Relaxed crystal structures

TiV5C3 (C2/m), relaxed in r2SCAN:
{"group": "C2/m", "cell": {"a": 9.088, "b": 6.664, "c": 7.435, "beta": 115.01}, "sites": [["Ti", "4i", 0.1032, 0, 0.3051], ["V", "4g", 0, 0.2979, 0], ["V", "4i", 0.2347, 0, 0.0299], ["V", "4i", 0.4305, 0, 0.6346], ["V", "8j", 0.1633, 0.2024, 0.6719], ["C", "2a", 0, 0, 0], ["C", "2c", 0, 0, 0.5], ["C", "4i", 0.333, 0, 0.8337], ["C", "4i", 0.3403, 0, 0.3336]]}

Ti3GeC2 (P63/mmc), relaxed in PBEsol:
{"group": "P6_3/mmc", "cell": {"a": 3.064, "c": 17.706}, "sites": [["Ti", "2a", 0, 0, 0], ["Ti", "4f", "1/3", "2/3", 0.1326], ["Ge", "2b", 0, 0, 0.25], ["C", "4f", "1/3", "2/3", 0.5716]]}
